Relaxed point defects in La18Ni12O41 (Cm)

Each is one defect in a periodic cell, named by the atoms that it adds and removes. Nearby atoms may have rearranged, and its site needn't be the most stable one. Unless it was free, the lattice is the bulk crystal's, which may come from another functional.

One interstitial O atom (La36Ni24O83), relaxed in r2SCAN+U with the lattice free:
143
Lattice="2.3239 0 -7.3865 -12.1798 0 0.0258 -12.1798 20.3542 0.0258" pbc="T T T"
La 2.187 -0.001 -7.381
Ni -3.907 1.969 -7.353
Ni -9.953 8.197 -7.302
La -15.847 10.176 -7.304
Ni -9.953 12.155 -7.302
Ni -16.087 18.382 -7.327
O -3.763 4.238 -7.096
O -9.698 6.016 -7.063
O -9.698 14.335 -7.063
O -15.943 16.113 -7.07
O -2.111 1.776 -6.738
O -14.257 7.837 -6.668
O -8.071 8.52 -6.665
O -8.071 11.832 -6.665
O -14.257 12.514 -6.668
O -14.291 18.575 -6.712
O -8.145 2.298 -6.647
O -20.325 18.054 -6.621
O -12.501 4.122 -6.31
O -12.501 16.229 -6.31
O -6.391 6.092 -6.208
O -18.57 14.259 -6.182
La -6.342 -0.001 -6.121
Ni -0.226 1.974 -6.098
Ni -6.319 8.154 -6.087
Ni -6.319 12.198 -6.087
Ni -12.405 18.377 -6.072
La -6.272 3.681 -6.031
La -12.356 6.52 -6.007
La -12.35 10.176 -6.034
La -12.356 13.831 -6.007
La -18.452 16.671 -6.005
O -0.105 -0.001 -5.787
O -4.481 1.815 -5.539
O -10.519 2.192 -5.462
O -4.556 8.307 -5.475
O -10.519 18.159 -5.462
O -16.661 18.536 -5.513
O -10.544 8.328 -5.403
O -16.736 12.044 -5.449
O -10.544 12.024 -5.403
O -8.839 -0.001 -5.28
O -14.697 10.176 -5.229
La -2.651 -0.001 -4.894
Ni -8.737 1.964 -4.881
La -2.697 3.689 -4.929
La -8.728 6.522 -4.865
Ni -14.814 8.216 -4.85
Ni -14.814 12.135 -4.85
La -8.728 13.829 -4.865
La -14.877 16.662 -4.903
Ni -20.916 18.388 -4.855
La -8.843 10.176 -4.75
O -8.618 4.201 -4.552
O -2.697 6.032 -4.583
O -14.877 14.319 -4.557
O -8.618 16.151 -4.552
O -6.947 1.794 -4.274
O -6.891 8.272 -4.312
O -6.891 12.079 -4.312
O -0.827 2.254 -4.22
O -12.92 8.297 -4.208
O -12.92 12.055 -4.208
O -13.007 18.097 -4.194
O -19.127 18.557 -4.248
O -5.195 4.135 -3.84
O -11.257 5.957 -3.834
O -11.257 14.394 -3.834
O -17.374 16.217 -3.814
La 1.008 -0.001 -3.658
Ni -5.062 1.976 -3.629
La -11.094 3.655 -3.551
La -5.028 6.563 -3.581
Ni -11.131 8.161 -3.592
Ni -11.131 12.19 -3.592
La -17.208 13.788 -3.555
La -11.094 16.697 -3.551
Ni -17.242 18.375 -3.603
La -17.115 10.176 -3.468
O -4.913 -0.001 -3.37
O -11.001 10.176 -3.373
O -9.311 1.721 -3.077
O -21.49 18.631 -3.051
O -3.196 2.222 -3.023
O -9.354 7.924 -2.995
O -15.358 8.499 -2.992
O -15.358 11.853 -2.992
O -9.354 12.428 -2.995
O -15.375 18.129 -2.998
O -1.549 -0.001 -2.793
O -7.871 10.176 -2.591
La -7.511 -0.001 -2.408
Ni -1.405 1.969 -2.438
La -7.483 3.696 -2.448
La -13.612 6.532 -2.441
Ni -7.498 8.249 -2.391
La -13.547 10.176 -2.365
Ni -7.498 12.103 -2.391
La -13.612 13.819 -2.441
La -19.663 16.656 -2.422
Ni -13.585 18.382 -2.413
O -7.304 6.084 -2.249
O -19.484 14.267 -2.223
O -13.461 4.206 -2.093
O -13.461 16.145 -2.093
O -11.787 1.787 -1.796
O -11.69 7.99 -1.791
O -5.639 8.462 -1.804
O -17.819 11.89 -1.778
O -11.69 12.361 -1.791
O -11.787 18.565 -1.796
O -5.635 2.2 -1.745
O -17.815 18.151 -1.719
O -3.971 6.009 -1.493
O -16.151 14.342 -1.467
O -9.952 4.166 -1.385
O -9.952 16.186 -1.385
La -3.836 -0.001 -1.213
La -9.933 10.176 -1.213
Ni -9.877 1.979 -1.146
La -3.776 3.686 -1.134
La -9.887 6.511 -1.097
Ni -15.942 8.178 -1.115
Ni -15.942 12.174 -1.115
La -9.887 13.84 -1.098
La -15.955 16.666 -1.108
Ni -22.056 18.373 -1.12
O -9.755 -0.001 -0.838
O -15.796 10.176 -0.743
O -1.984 1.748 -0.63
O -14.164 18.604 -0.604
O -7.997 2.255 -0.537
O -14.095 7.839 -0.499
O -8.062 8.41 -0.462
O -8.062 11.941 -0.462
O -14.095 12.513 -0.499
O -20.176 18.097 -0.512
O -6.424 -0.001 -0.276
O -12.536 10.176 -0.198
La -12.335 3.676 0.018
La -6.234 6.568 -0.004
La -18.414 13.783 0.022
La -12.334 16.676 0.018

One interstitial He atom (HeLa36Ni24O82), relaxed in r2SCAN+U with the lattice free:
143
Lattice="2.3408 0 -7.4287 -12.2636 0 0.0276 -12.2636 20.2241 0.0275" pbc="T T T"
La -9.853 0.005 -7.368
Ni -3.884 1.988 -7.373
Ni -10.028 8.141 -7.358
La -15.957 10.117 -7.357
Ni -10.028 12.093 -7.358
Ni -16.148 18.246 -7.346
O -3.685 4.172 -7.158
O -9.758 5.964 -7.133
O -9.758 14.27 -7.133
O -15.949 16.062 -7.13
O -1.991 1.691 -6.745
O -8.237 2.337 -6.732
O -14.369 7.784 -6.722
O -8.134 8.462 -6.716
O -8.134 11.772 -6.716
O -14.369 12.45 -6.722
O -20.5 17.897 -6.704
O -14.255 18.543 -6.717
O -12.548 4.143 -6.394
O -12.548 16.091 -6.394
O -6.454 6.042 -6.286
O -18.718 14.192 -6.258
Ni -0.24 2.127 -6.165
La -6.344 0.005 -6.14
La -6.32 3.639 -6.064
Ni -6.373 8.1 -6.139
La -12.451 10.117 -6.069
Ni -6.373 12.134 -6.139
Ni -12.504 18.107 -6.137
La -12.451 6.498 -6.049
La -12.451 13.736 -6.049
La -18.584 16.595 -6.036
He -0.204 0.005 -5.64
O -4.485 1.843 -5.46
O -10.73 1.956 -5.482
O -4.599 8.243 -5.527
O -16.862 11.991 -5.499
O -10.73 18.278 -5.482
O -10.625 8.243 -5.448
O -10.625 11.991 -5.448
O -16.749 18.391 -5.433
O -8.719 0.005 -5.299
O -14.816 10.117 -5.289
Ni -8.785 1.97 -4.898
La -2.725 3.678 -4.933
La -8.802 6.469 -4.926
Ni -14.92 8.166 -4.886
Ni -14.92 12.068 -4.886
La -8.802 13.765 -4.926
La -14.989 16.556 -4.906
Ni -21.049 18.264 -4.87
La -2.835 0.005 -4.821
La -8.913 10.117 -4.796
O -8.792 4.137 -4.577
O -2.688 6.01 -4.598
O -14.952 14.224 -4.57
O -8.792 16.097 -4.577
O -0.856 2.173 -4.377
O -6.957 8.207 -4.358
O -6.957 12.027 -4.358
O -6.873 1.851 -4.274
O -13.12 18.061 -4.35
O -13.011 8.279 -4.234
O -13.011 11.955 -4.234
O -19.137 18.383 -4.246
O -5.227 4.213 -3.9
O -11.42 5.903 -3.857
O -11.42 14.331 -3.857
O -17.491 16.021 -3.872
Ni -5.085 2.013 -3.643
La -11.188 3.605 -3.582
La -5.071 6.539 -3.613
Ni -11.213 8.108 -3.626
Ni -11.213 12.126 -3.626
La -17.335 13.695 -3.585
La -11.188 16.629 -3.582
Ni -17.349 18.221 -3.615
La -17.218 10.117 -3.497
La -10.981 0.005 -3.41
O -4.926 0.005 -3.4
O -11.032 10.117 -3.423
O -9.289 1.67 -3.013
O -3.303 2.245 -3.038
O -9.428 7.835 -3.042
O -15.465 8.463 -3.016
O -15.465 11.771 -3.016
O -9.428 12.399 -3.042
O -15.567 17.989 -3.01
O -21.553 18.564 -2.986
O -1.735 0.005 -2.749
O -7.968 10.117 -2.632
La -7.565 3.651 -2.47
La -13.691 6.48 -2.474
La -13.691 13.754 -2.474
La -7.423 0.005 -2.393
Ni -1.422 1.947 -2.442
Ni -7.563 8.195 -2.421
La -13.646 10.117 -2.359
Ni -7.563 12.039 -2.421
La -19.829 16.583 -2.442
Ni -13.686 18.287 -2.414
O -13.55 4.101 -2.156
O -7.354 6.044 -2.245
O -19.618 14.19 -2.217
O -13.55 16.133 -2.156
O -11.809 1.743 -1.822
O -5.672 2.177 -1.845
O -11.775 7.971 -1.816
O -5.69 8.422 -1.823
O -17.953 11.812 -1.796
O -11.775 12.263 -1.816
O -17.936 18.057 -1.817
O -11.809 18.491 -1.822
O -10.049 4.163 -1.476
O -3.994 5.98 -1.518
O -16.257 14.254 -1.49
O -10.049 16.071 -1.476
La -3.828 0.005 -1.242
La -3.835 3.687 -1.162
La -10.006 10.117 -1.238
Ni -9.917 2.015 -1.139
La -9.964 6.467 -1.118
Ni -16.054 8.125 -1.134
Ni -16.054 12.109 -1.134
La -9.964 13.767 -1.118
La -16.099 16.547 -1.135
Ni -22.181 18.219 -1.112
O -9.834 0.005 -0.795
O -15.9 10.117 -0.739
O -1.966 1.69 -0.477
O -8.062 2.292 -0.511
O -14.19 7.785 -0.53
O -8.128 8.366 -0.476
O -8.128 11.868 -0.476
O -14.19 12.449 -0.53
O -20.325 17.942 -0.484
O -14.229 18.544 -0.45
O -6.452 0.005 -0.208
O -12.645 10.117 -0.179
La -12.423 3.62 0.003
La -6.285 6.527 -0.026
La -18.549 13.707 0.001
La -12.423 16.614 0.003

One interstitial C atom (CLa36Ni24O82, net moment 1.3 μB), relaxed in r2SCAN+U with the lattice free:
143
Lattice="2.3614 0.0237 -7.4612 -12.4109 0.033 0.0153 -12.465 20.3864 -0.0654" pbc="T T T"
Ni -10.244 12.282 -7.464
Ni -16.424 18.449 -7.464
Ni -3.988 1.924 -7.436
La -10.22 3.619 -7.43
Ni -10.203 8.367 -7.411
La -22.401 20.403 -7.384
O -9.973 14.476 -7.274
O -10.004 6.032 -7.235
O -16.21 16.256 -7.123
O -8.251 8.69 -6.977
O -8.301 11.976 -6.935
O -14.719 12.606 -6.884
O -2.043 1.921 -6.802
O -8.444 2.303 -6.753
O -20.802 18.027 -6.799
O -3.156 4.939 -6.704
O -2.232 6.958 -6.676
O -14.556 18.774 -6.707
O -6.627 6.109 -6.59
O -18.934 14.434 -6.487
O -12.871 16.285 -6.36
Ni -6.493 8.174 -6.259
O -12.499 4.137 -6.233
La -12.646 10.304 -6.234
Ni -6.51 12.361 -6.25
La -18.831 16.801 -6.158
Ni -12.747 18.336 -6.196
La -18.868 20.413 -6.164
Ni -0.235 2.032 -6.117
C -2.599 5.898 -6.053
La -12.738 13.898 -6.112
La -6.595 3.684 -6.015
La -12.176 6.535 -5.966
O -4.546 7.906 -5.584
O -10.735 12.182 -5.557
O -10.91 18.502 -5.644
O -17.096 18.671 -5.571
O -4.47 1.719 -5.478
O -10.494 8.28 -5.45
O -15.165 10.22 -5.493
O -17.165 12.099 -5.454
O -10.91 1.759 -5.396
O -21.18 20.375 -5.342
Ni -15.084 8.379 -4.958
La -9.079 10.339 -5.012
Ni -15.171 12.198 -4.999
La -9.05 13.944 -5.022
La -15.214 16.692 -4.984
Ni -21.398 18.417 -4.967
Ni -8.963 1.928 -4.892
La -2.773 3.294 -4.763
O -2.419 5.82 -4.783
La -8.858 6.594 -4.826
La -15.325 20.224 -4.754
O -9.032 4.186 -4.684
O -15.154 14.355 -4.659
O -13.149 8.376 -4.609
O -9.084 16.258 -4.629
O -13.232 12.055 -4.454
O -7.251 12.424 -4.484
O -7.089 8.163 -4.423
O -13.261 18.454 -4.363
O -0.905 1.853 -4.328
O -7.045 1.987 -4.275
O -19.505 18.472 -4.279
O -5.116 4.253 -4.194
O -17.677 16.198 -4.061
O -11.68 14.47 -3.944
O -11.524 5.991 -3.685
La -5.212 6.542 -3.696
Ni -11.357 8.29 -3.658
Ni -11.411 12.302 -3.722
La -17.622 13.888 -3.688
La -11.411 16.772 -3.664
Ni -17.652 18.363 -3.684
Ni -5.213 2.053 -3.553
La -11.392 3.597 -3.579
La -17.269 10.27 -3.559
La -11.367 20.337 -3.554
O -11.182 10.276 -3.515
O -5.137 0.035 -3.246
O -15.785 18.185 -3.156
O -15.511 8.592 -3.063
O -15.575 11.84 -3.059
O -21.998 18.756 -3.095
O -9.453 1.675 -2.981
O -9.598 12.634 -3.037
O -9.56 7.923 -2.88
O -8.091 10.328 -2.872
O -3.352 2.159 -2.833
Ni -7.696 8.464 -2.568
Ni -7.691 12.244 -2.552
La -20.116 20.298 -2.55
O -14.289 20.336 -2.64
La -7.841 3.582 -2.528
O -7.449 5.961 -2.497
La -13.64 10.303 -2.464
La -13.943 13.897 -2.537
La -20.166 16.742 -2.539
La -13.861 6.579 -2.403
Ni -13.923 18.415 -2.449
Ni -1.434 1.852 -2.349
O -19.779 14.428 -2.268
O -13.774 16.268 -2.269
O -13.692 4.142 -2.204
O -18.171 11.942 -2.029
O -12.195 8.165 -1.878
O -5.743 8.379 -1.876
O -12.097 12.372 -1.899
O -11.956 1.711 -1.817
O -3.809 6.014 -1.829
O -18.157 18.042 -1.837
O -12.053 18.634 -1.796
O -5.778 2.718 -1.687
O -16.462 14.398 -1.595
O -10.266 16.22 -1.601
O -10.313 4.156 -1.497
La -10.043 10.29 -1.352
Ni -16.237 8.173 -1.26
La -16.395 20.354 -1.254
La -10.394 6.514 -1.195
Ni -16.308 12.242 -1.223
La -10.215 13.922 -1.168
La -16.322 16.709 -1.194
Ni -22.527 18.393 -1.184
Ni -10.063 1.995 -1.103
La -3.723 3.714 -1.089
O -16.28 10.153 -0.783
O -22.37 20.399 -0.759
O -8.166 11.997 -0.576
O -20.628 18.098 -0.624
O -14.599 18.573 -0.553
O -8.107 8.736 -0.542
O -14.475 12.573 -0.52
O -18.98 20.4 -0.49
O -1.937 1.725 -0.407
O -8.187 2.492 -0.392
La -6.849 6.79 -0.386
O -14.509 7.902 -0.371
O -12.955 10.277 -0.171
La -18.639 10.437 -0.085
La -18.871 13.944 -0.073
La -12.656 16.778 -0.061

One interstitial Na atom (La36NaNi24O82, net moment 0.5 μB), relaxed in r2SCAN+U with the lattice free:
143
Lattice="2.3689 0.003 -7.437 -12.3366 -0.0013 0.0509 -12.3346 20.2282 0.0434" pbc="T T T"
Ni -3.906 2.004 -7.356
Ni -10.081 8.138 -7.347
La -16.022 10.121 -7.346
Ni -10.08 12.093 -7.342
Ni -16.239 18.247 -7.295
O -9.76 5.972 -7.177
O -9.752 14.254 -7.167
La -22.306 20.208 -7.206
O -3.733 4.174 -7.148
O -16.056 16.058 -7.101
O -2.014 1.658 -6.665
O -8.295 2.345 -6.697
O -14.442 7.798 -6.708
O -8.169 8.462 -6.717
O -8.167 11.766 -6.718
O -14.45 12.428 -6.708
O -20.646 17.913 -6.646
O -14.366 18.632 -6.585
O -12.512 4.193 -6.532
O -12.5 16.015 -6.543
La -6.445 0.003 -6.186
Ni -0.227 2.253 -6.229
O -6.508 6.046 -6.221
O -18.845 14.189 -6.165
Ni -12.571 17.941 -6.173
La -6.37 3.643 -6.053
Ni -6.399 8.105 -6.135
Ni -6.399 12.128 -6.133
La -12.531 6.506 -6.039
La -12.52 10.115 -6.006
La -12.531 13.719 -6.034
La -18.72 16.6 -5.998
O -10.815 1.787 -5.464
O -4.613 1.841 -5.478
O -4.619 8.237 -5.532
O -16.957 11.991 -5.473
O -10.682 8.163 -5.439
O -10.674 12.061 -5.434
O -16.96 18.397 -5.426
O -10.83 18.52 -5.427
O -14.919 10.114 -5.27
Na -12.728 20.205 -5.327
O -8.64 0.015 -5.225
Ni -8.858 1.974 -4.868
La -2.796 3.691 -4.925
La -8.824 6.481 -4.93
Ni -15.001 8.168 -4.867
Ni -15.002 12.062 -4.864
La -8.827 13.758 -4.92
La -15.141 16.543 -4.867
La -8.947 10.12 -4.809
Ni -21.206 18.278 -4.81
La -15.474 20.225 -4.726
O -8.915 4.155 -4.562
O -2.681 6.023 -4.621
O -15.026 14.204 -4.563
O -8.919 16.085 -4.567
O -0.813 2.493 -4.407
O -6.987 8.258 -4.355
O -6.99 11.965 -4.356
O -13.171 17.68 -4.311
O -6.962 2.008 -4.225
O -13.08 8.307 -4.217
O -13.079 11.917 -4.219
O -19.302 18.229 -4.168
O -5.124 4.199 -3.864
O -11.572 5.902 -3.779
O -11.563 14.325 -3.775
O -17.472 16.037 -3.801
Ni -5.154 2.034 -3.628
La -11.193 3.624 -3.567
La -5.099 6.552 -3.61
Ni -11.273 8.106 -3.616
Ni -11.273 12.123 -3.613
La -17.44 13.685 -3.56
La -11.197 16.612 -3.563
Ni -17.494 18.202 -3.573
La -17.306 10.119 -3.497
O -11.029 10.113 -3.49
O -5.178 0.007 -3.4
O -1.244 0.005 -3.228
O -3.311 2.024 -3.082
La -23.298 20.223 -3.108
O -9.317 1.72 -2.957
O -9.481 7.799 -3.038
O -15.558 8.451 -2.995
O -15.553 11.77 -2.991
O -9.482 12.423 -3.03
O -15.652 18.218 -3.026
O -21.642 18.518 -2.892
O -8.063 10.114 -2.601
Ni -1.393 1.913 -2.534
La -13.762 6.486 -2.47
La -13.764 13.739 -2.464
Ni -13.734 18.319 -2.47
La -7.448 0.005 -2.411
La -7.618 3.657 -2.416
Ni -7.606 8.199 -2.419
Ni -7.605 12.031 -2.419
La -19.951 16.584 -2.36
O -7.345 6.052 -2.281
La -13.757 10.115 -2.276
O -19.69 14.18 -2.231
O -13.787 4.114 -2.085
O -13.796 16.09 -2.038
O -11.887 1.875 -1.777
O -5.687 2.205 -1.802
O -11.834 8.06 -1.797
O -5.723 8.446 -1.821
O -18.059 11.781 -1.777
O -11.839 12.167 -1.796
O -11.884 18.364 -1.77
O -18.014 18.048 -1.737
O -4.068 5.992 -1.508
O -16.413 14.23 -1.457
O -10.057 4.187 -1.422
O -10.061 16.048 -1.406
La -10.077 10.116 -1.26
La -3.819 3.697 -1.243
La -16.156 16.521 -1.188
Ni -9.992 2.06 -1.092
La -10.035 6.494 -1.087
Ni -16.151 8.126 -1.112
Ni -16.153 12.1 -1.11
La -10.032 13.738 -1.084
La -16.326 20.208 -1.098
Ni -22.327 18.172 -1.037
O -10.008 0.005 -0.802
O -15.962 10.112 -0.71
O -2.024 1.591 -0.541
O -8.128 2.259 -0.479
O -14.274 7.768 -0.523
O -8.181 8.317 -0.473
O -8.176 11.91 -0.47
O -14.275 12.454 -0.516
O -14.366 18.672 -0.515
O -20.463 17.977 -0.419
O -6.464 0.017 -0.217
O -12.773 10.112 -0.075
La -12.515 3.636 -0.021
La -6.308 6.527 -0.032
La -18.646 13.708 0.021
La -12.517 16.576 -0.016

One interstitial Mg atom (La36MgNi24O82), relaxed in r2SCAN+U with the lattice free:
143
Lattice="2.3225 0 -7.4751 -12.37 0 -0.0362 -12.37 20.1623 -0.0361" pbc="T T T"
Ni -4.019 2.054 -7.451
Ni -10.144 8.12 -7.477
La -16.114 10.084 -7.492
Ni -10.144 12.048 -7.477
Ni -16.389 18.114 -7.488
O -3.713 4.204 -7.296
O -16.083 15.964 -7.332
O -9.9 5.951 -7.175
O -9.9 14.217 -7.175
La -9.494 0.003 -6.969
O -14.507 7.722 -6.864
O -14.507 12.446 -6.864
O -8.227 8.411 -6.814
O -8.227 11.757 -6.814
O -20.649 17.949 -6.766
O -2.175 1.658 -6.675
O -8.279 2.219 -6.73
O -12.599 4.102 -6.685
O -12.599 16.066 -6.685
O -14.545 18.51 -6.712
O -6.542 6.025 -6.394
O -18.912 14.143 -6.43
Ni -0.274 2.076 -6.268
Ni -12.644 18.092 -6.304
La -12.546 6.461 -6.196
Ni -6.45 8.078 -6.221
La -12.583 10.084 -6.227
Ni -6.45 12.09 -6.221
La -12.546 13.707 -6.196
La -6.456 3.651 -6.105
La -18.826 16.517 -6.141
La -6.242 0.003 -6.038
O -10.791 1.746 -5.642
O -4.696 1.914 -5.573
O -4.66 8.225 -5.602
O -17.03 11.943 -5.638
O -17.066 18.254 -5.61
O -10.791 18.422 -5.642
O -10.729 8.283 -5.547
O -10.73 11.885 -5.547
O -14.937 10.084 -5.446
La -2.77 3.686 -5.088
La -15.14 16.482 -5.124
O -8.57 0.003 -4.954
La -8.919 6.476 -5.01
Ni -15.049 8.135 -5.019
Ni -15.049 12.033 -5.019
La -8.919 13.692 -5.01
La -2.972 0.003 -4.935
Ni -8.873 2.023 -4.863
Ni -21.243 18.145 -4.899
La -9.018 10.084 -4.85
O -15.096 14.162 -4.683
O -8.889 4.135 -4.649
O -2.726 6.006 -4.647
O -8.889 16.033 -4.649
O -0.77 2.556 -4.396
O -7.042 8.171 -4.433
O -7.042 11.997 -4.433
O -13.14 17.612 -4.432
O -13.126 8.248 -4.345
O -13.126 11.92 -4.345
O -6.992 1.967 -4.178
O -19.362 18.201 -4.215
O -11.477 5.896 -4.036
O -11.477 14.272 -4.036
O -17.698 15.932 -3.956
O -5.328 4.236 -3.92
Ni -5.16 2.051 -3.692
La -11.226 3.635 -3.671
La -5.109 6.54 -3.668
Ni -11.326 8.079 -3.714
Ni -11.326 12.089 -3.714
La -17.479 13.628 -3.704
La -11.226 16.533 -3.671
Ni -17.53 18.117 -3.728
La -11.208 0.003 -3.598
O -5.071 0.003 -3.559
La -17.349 10.084 -3.612
O -11.166 10.084 -3.425
O -1.371 0.003 -3.311
O -3.314 2.24 -3.266
O -15.684 17.928 -3.302
O -9.532 7.826 -3.101
O -15.592 8.459 -3.131
O -15.592 11.709 -3.131
O -9.532 12.342 -3.101
O -21.908 18.458 -3.069
O -9.538 1.71 -3.033
O -8.054 10.084 -2.704
Ni -13.818 18.057 -2.654
Ni -1.448 2.111 -2.618
La -13.85 6.468 -2.575
La -13.85 13.7 -2.575
La -7.724 0.003 -2.45
La -7.558 3.689 -2.502
Ni -7.636 8.171 -2.477
La -13.731 10.084 -2.486
Ni -7.636 11.997 -2.477
La -19.928 16.479 -2.538
O -7.447 6.058 -2.277
O -19.817 14.11 -2.314
O -13.693 4.126 -2.123
O -13.693 16.042 -2.123
O -11.894 7.855 -1.9
O -5.739 8.392 -1.877
O -18.109 11.776 -1.913
O -11.894 12.313 -1.9
O -18.005 18.027 -1.865
O -5.635 2.141 -1.829
O -12.059 1.534 -1.705
O -12.059 18.635 -1.705
O -3.982 5.981 -1.611
O -16.352 14.187 -1.647
Mg -1.211 0.003 -1.435
O -10.36 4.139 -1.446
O -10.36 16.029 -1.446
La -10.081 10.084 -1.283
La -16.176 16.497 -1.281
La -4.311 0.003 -1.158
La -3.806 3.671 -1.245
Ni -16.187 8.102 -1.236
Ni -16.187 12.066 -1.236
Ni -22.406 18.178 -1.18
Ni -10.036 1.99 -1.144
La -10.067 6.45 -1.148
La -10.067 13.718 -1.148
O -2.251 1.525 -0.755
O -16.061 10.084 -0.816
O -14.621 18.643 -0.791
O -9.678 0.003 -0.725
O -20.524 17.72 -0.653
O -8.154 2.448 -0.617
O -14.307 7.793 -0.605
O -14.307 12.375 -0.605
O -8.189 8.362 -0.516
O -8.189 11.806 -0.516
O -12.697 10.084 -0.328
O -6.611 0.003 -0.205
La -12.527 3.596 -0.065
La -6.336 6.529 -0.072
La -18.706 13.639 -0.108
La -12.527 16.572 -0.065

One interstitial H atom (HLa36Ni24O82), relaxed in r2SCAN+U with the lattice free:
143
Lattice="2.3552 -0.0045 -7.4396 -12.3105 0.0031 0.0368 -12.3153 20.1548 0.0472" pbc="T T T"
Ni -3.929 1.99 -7.374
La -15.994 10.072 -7.359
Ni -10.067 8.097 -7.347
Ni -10.066 12.047 -7.348
Ni -16.239 18.163 -7.339
La -9.801 0.004 -7.225
O -9.776 5.921 -7.155
O -9.769 14.223 -7.154
O -3.748 4.157 -7.075
O -16.062 15.989 -7.048
O -2.075 1.652 -6.654
O -8.256 2.341 -6.713
O -14.413 7.764 -6.712
O -8.158 8.423 -6.715
O -8.156 11.72 -6.717
O -14.41 12.382 -6.715
O -20.558 17.808 -6.673
O -14.386 18.499 -6.619
O -12.586 4.059 -6.301
O -6.517 6.003 -6.258
O -12.574 16.093 -6.343
La -6.306 -0.003 -6.18
Ni -0.244 2 -6.153
O -18.823 14.142 -6.221
La -6.311 3.619 -6.058
Ni -6.39 8.055 -6.135
Ni -6.388 12.086 -6.136
Ni -12.549 18.147 -6.132
La -12.516 6.45 -6.023
La -12.493 10.074 -6.04
La -12.513 13.7 -6.031
La -18.62 16.528 -6.024
O -4.559 1.737 -5.496
O -10.725 1.81 -5.533
O -4.607 8.167 -5.526
O -16.917 11.977 -5.49
O -10.717 18.329 -5.543
O -16.874 18.409 -5.46
O -10.657 8.154 -5.438
O -10.656 11.993 -5.44
O -14.902 10.074 -5.272
O -8.566 -0.001 -5.24
Ni -8.826 1.965 -4.882
La -2.719 3.627 -4.927
La -8.823 6.438 -4.929
Ni -14.965 8.126 -4.873
Ni -14.964 12.023 -4.875
La -8.819 13.706 -4.931
La -15.031 16.52 -4.906
La -2.871 -0.003 -4.765
La -8.927 10.072 -4.798
Ni -21.133 18.187 -4.846
O -8.935 4.119 -4.565
O -2.634 5.969 -4.607
O -14.943 14.179 -4.579
O -8.926 16.027 -4.566
O -6.968 8.206 -4.354
O -6.967 11.939 -4.355
O -0.778 1.925 -4.318
O -13.08 18.18 -4.293
O -6.965 1.984 -4.213
O -13.049 8.273 -4.225
O -13.048 11.877 -4.228
O -19.275 18.17 -4.174
O -5.116 4.181 -3.945
O -17.431 15.968 -3.907
O -11.521 5.874 -3.805
O -11.521 14.278 -3.815
Ni -5.124 2.012 -3.633
La -11.223 3.576 -3.589
La -5.066 6.496 -3.602
Ni -11.247 8.071 -3.616
Ni -11.246 12.078 -3.618
La -17.377 13.652 -3.568
La -11.207 16.573 -3.595
Ni -17.434 18.139 -3.596
La -17.267 10.075 -3.497
O -11.017 10.075 -3.455
La -11.213 0.001 -3.406
O -17.433 20.152 -3.317
O -3.268 2.099 -3.096
O -15.573 18.042 -3.075
O -9.416 1.639 -3.029
O -9.457 7.771 -3.032
O -15.515 8.406 -2.999
O -15.514 11.748 -3.001
O -9.457 12.377 -3.033
O -21.729 18.511 -2.992
O -8.022 10.073 -2.605
La -13.725 6.456 -2.465
La -13.725 13.693 -2.471
O -13.835 20.15 -2.546
La -19.903 20.151 -2.472
Ni -1.417 2.007 -2.416
La -7.615 3.639 -2.447
Ni -7.58 8.154 -2.417
Ni -7.58 11.992 -2.418
La -19.919 16.511 -2.408
Ni -13.719 18.101 -2.403
O -7.327 6.012 -2.275
La -13.706 10.074 -2.309
O -13.656 4.093 -2.151
O -19.636 14.137 -2.24
O -13.663 16.049 -2.138
O -5.636 2.269 -1.779
O -11.815 7.996 -1.798
O -5.7 8.401 -1.818
O -18.01 11.747 -1.782
O -11.815 12.158 -1.801
O -11.88 1.805 -1.74
O -17.946 17.889 -1.743
O -11.881 18.336 -1.746
H -14.015 20.01 -1.601
O -10.066 4.15 -1.499
O -4.029 5.933 -1.481
O -10.061 15.999 -1.495
O -16.346 14.218 -1.447
La -3.8 3.635 -1.156
La -10.039 10.074 -1.244
La -4.161 0.014 -1.147
Ni -9.974 2.013 -1.13
La -10.02 6.441 -1.099
Ni -16.106 8.085 -1.113
Ni -16.106 12.068 -1.116
La -10.016 13.708 -1.098
La -16.113 16.515 -1.131
Ni -22.285 18.143 -1.092
O -15.927 10.077 -0.728
O -22.223 20.154 -0.724
O -2.08 1.675 -0.533
O -8.112 2.28 -0.529
O -14.244 7.728 -0.504
O -8.155 8.295 -0.468
O -8.153 11.854 -0.469
O -14.243 12.428 -0.506
O -20.42 17.88 -0.498
O -14.385 18.532 -0.517
O -6.477 0.003 -0.341
O -12.734 10.077 -0.111
La -12.488 3.586 0.039
La -6.293 6.492 -0.017
La -18.601 13.659 0.017
La -12.479 16.565 0.038
